Relaxed structures from a DFT study of the aqueous cleavage of the Si-N bond of Si(OH)3-NH2 (a cluster model of silicon nitride) by HF with HCl; 3 further explicit waters, its parts already together

They can include metastable forms and fragments. Learned potentials proposed many of the starting structures.

The reactants' complex (1 Cl, 1 F, 13 H, 1 N, 6 O and 1 Si atoms, singlet), relaxed in B3LYP-D4 in a continuum of water:
23
pbc="F F F"
O 2.013 -0.35 2.759
Si 1.396 -0.152 1.277
O 2.288 -0.89 0.152
O 1.012 1.382 0.98
N -0.165 -1.082 1.411
F -2.32 0.778 1.683
Cl 1.43 -0.528 -2.766
O 0.14 1.997 -1.459
O -1.073 -1.598 -1.236
O -2.235 0.821 -0.718
H 2.847 0.068 3.022
H 2.075 -0.777 -0.814
H 0.715 1.683 0.075
H -0.079 -1.927 1.991
H -0.507 -1.394 0.47
H -2.295 0.826 0.649
H 0.335 2.855 -1.869
H -1.463 -2.421 -1.571
H 0.568 1.311 -2.028
H -0.931 -0.505 1.807
H -0.32 -1.382 -1.836
H -1.473 1.379 -1.008
H -1.959 -0.095 -0.972

The products' complex (1 Cl, 1 F, 13 H, 1 N, 6 O and 1 Si atoms, singlet), relaxed in B3LYP-D4 in a continuum of water:
23
pbc="F F F"
O 1.624 -0.307 -0.677
Si 0.989 -1.806 -0.676
O -0.012 -1.977 -1.937
O 0.376 -2.224 0.768
N -0.514 1.716 1.267
F 2.169 -2.867 -0.94
Cl -2.343 -0.925 1.386
O 2.198 0.792 1.721
O -2.176 -0.373 -1.69
O -0.247 1.676 -1.574
H 1.908 0.085 0.19
H -0.838 -1.425 -1.95
H -0.499 -1.836 1.031
H 0.438 1.47 1.595
H -1.158 0.916 1.445
H -0.474 1.875 0.234
H 2.375 0.15 2.428
H -0.851 2.555 1.75
H -1.004 1.076 -1.744
H -2.41 -0.531 -0.743
H -2.989 -0.525 -2.198
H 2.936 1.422 1.758
H 0.503 1.062 -1.441

An intermediate (1 Cl, 1 F, 13 H, 1 N, 6 O and 1 Si atoms, singlet), relaxed in B3LYP-D4 in a continuum of water:
23
pbc="F F F"
O -1.149 -1.077 0.964
Si -1.56 0.56 0.985
O -1.655 1.377 2.43
O -1.595 1.361 -0.486
N 0.345 0.943 1.033
F -3.227 0.218 0.95
Cl 2.786 1.302 -1.451
O 2.808 -1.588 -0.363
O 0.06 0.164 -2.428
O 0.357 -1.928 -1.008
H -1.912 -1.674 1.012
H -2.543 1.417 2.814
H -2.48 1.449 -0.872
H 0.867 0.718 0.176
H 0.81 0.446 1.799
H 0.506 1.942 1.2
H 2.945 -1.568 0.597
H 2.917 -0.647 -0.663
H 0.222 -1.129 -1.665
H -0.57 0.663 -1.86
H 0.934 0.597 -2.255
H 1.342 -1.861 -0.704
H -0.209 -1.685 -0.207

An intermediate (1 Cl, 1 F, 13 H, 1 N, 6 O and 1 Si atoms, singlet), relaxed in B3LYP-D4 in a continuum of water:
23
pbc="F F F"
O 1.223 -0.793 0.479
Si 1.256 0.17 -0.847
O -0.319 1.034 -0.509
O 2.088 1.596 -0.89
N 2.884 -0.71 -1.392
F 0.562 -0.405 -2.21
Cl -0.666 -0.763 2.979
O -0.688 2.109 1.814
O -2.968 -1.702 1.088
O -2.55 -0.092 -1.035
H 0.537 -0.708 1.181
H -1.205 0.564 -0.741
H 1.576 2.409 -0.764
H 3.638 -0.574 -0.71
H 2.761 -1.723 -1.493
H 3.235 -0.363 -2.291
H -0.44 1.516 0.38
H 0.07 2.619 2.143
H -2.729 -0.737 -0.297
H -0.69 1.273 2.345
H -2.245 -1.452 1.715
H -2.821 -2.642 0.902
H -2.509 -0.626 -1.844
